Relaxed surfaces of TaNd3N4 (C2/c)

Miller indices refer to the conventional cell with roughly a = 12.1 Å, b = 7.0 Å, c = 6.0 Å, beta = 109.2°. A slab's termination, or an adsorbate's site, needn't be the most stable one. Unless it was free, the lattice is the bulk crystal's, which may come from another functional.

A (221) slab (24 N, 18 Nd and 6 Ta atoms), relaxed in RPBE with the first 31 atoms held:
48
Lattice="7.0562 0 0 -0.144 13.9803 0 0 0 21.1847" pbc="T T F"
N 0.794 0.84 6.697
Nd 2.581 2.67 6.748
N 1.077 4.756 6.761
N 4.085 4.786 6.785
Nd 6.139 2.519 6.893
Nd 6.118 6.162 6.869
N 4.002 7.918 6.927
Nd 6.054 9.566 6.891
N 1.064 10.951 6.896
Nd 2.521 12.962 6.87
Nd 5.985 13.046 6.93
N 1.147 7.908 6.954
N 4.416 0.791 7.129
Ta 2.573 6.162 7.156
N 4.158 11.115 7.209
Ta 2.516 9.522 7.285
Nd 4.323 4.287 9.249
N 2.54 6.082 9.178
Nd 0.841 0.762 9.274
Ta 4.226 0.856 9.28
N 2.76 2.339 9.278
Nd 0.853 4.246 9.251
N 2.641 9.691 9.302
N 2.755 13.155 9.319
N 6.007 2.424 9.382
Nd 4.324 7.828 9.436
Nd 0.738 7.868 9.434
N 5.887 9.775 9.407
Ta 4.421 11.259 9.405
Nd 0.751 11.353 9.41
N 5.749 12.94 9.366
N 6.107 6.032 9.508
Ta 6.135 2.596 11.402
N 4.485 0.995 11.473
Ta 6.074 5.954 11.53
N 4.233 11.326 11.559
N 0.44 4.204 11.731
N 0.524 1.167 11.791
Nd 2.598 2.548 11.798
N 4.642 4.193 11.759
Nd 2.528 5.952 11.819
Nd 2.506 9.59 11.791
Nd 2.517 13.042 11.755
Nd 5.983 13.131 11.815
N 4.56 7.326 11.9
N 0.515 7.357 11.925
Nd 6.064 9.445 11.938
N 0.792 11.274 11.99

A (20-1) slab (16 N, 12 Nd and 4 Ta atoms), relaxed in RPBE with the first 16 atoms held:
32
Lattice="7.0734 0 0 -3.5367 7.0455 0 0 0 23.4745" pbc="T T F"
N -0.761 4.267 10.23
Nd 0.85 6.119 10.445
N 2.401 1.055 10.457
Ta 1.005 2.593 10.502
Nd 4.483 2.593 10.502
N 2.401 4.131 10.547
Nd -2.687 6.112 10.56
N 6.312 0.919 10.774
N 0.761 2.538 12.7
Nd -0.85 4.391 12.915
N 1.136 6.372 12.927
Nd 2.59 0.864 12.972
Ta 6.069 0.864 12.972
N 4.673 2.402 13.017
Nd 2.687 4.384 13.03
N -2.775 6.236 13.244
N 4.741 2.827 7.94
N 0.584 5.783 7.916
Nd 2.655 0.716 7.995
Nd 2.587 4.303 7.998
Nd 6.246 0.928 8.137
N -2.43 5.866 8.083
Ta -0.987 4.414 8.28
N 0.831 2.586 8.376
N 6.242 0.872 15.098
Ta -2.55 6.089 15.195
Nd 0.827 2.529 15.337
N -1.107 4.637 15.391
N 2.333 0.63 15.535
Nd 4.418 2.742 15.48
Nd 0.95 6.2 15.477
N 2.953 4.72 15.558

A (20-1) slab (16 N, 12 Nd and 4 Ta atoms), relaxed in RPBE with the first 16 atoms held:
32
Lattice="7.0734 0 0 -3.5367 7.0455 0 0 0 23.4745" pbc="T T F"
Nd 2.655 0.716 6.745
N 4.741 2.827 6.69
Nd 2.587 4.303 6.748
N 0.584 5.783 6.666
N -2.43 5.866 6.833
Nd 6.246 0.928 6.887
Ta -0.987 4.414 7.03
N 0.831 2.586 7.126
N -0.761 4.267 8.98
N 2.401 1.055 9.207
Nd 0.85 6.119 9.195
Ta 1.005 2.593 9.252
Nd 4.483 2.593 9.252
N 2.401 4.131 9.297
Nd -2.687 6.112 9.31
N 6.312 0.919 9.524
N 0.751 2.494 11.63
Nd -0.8 4.387 11.642
Nd 2.664 0.882 11.711
Ta 6.061 0.912 11.765
N 4.663 2.441 11.839
Nd 2.667 4.35 11.754
N 1.12 6.367 11.836
N -2.707 6.192 11.925
N 6.289 0.835 13.864
Ta -2.542 6.099 13.881
Nd 0.849 2.5 14.128
N -1.083 4.641 14.113
N 2.354 0.625 14.251
Nd 4.448 2.783 14.271
N 2.979 4.718 14.274
Nd 0.962 6.202 14.263
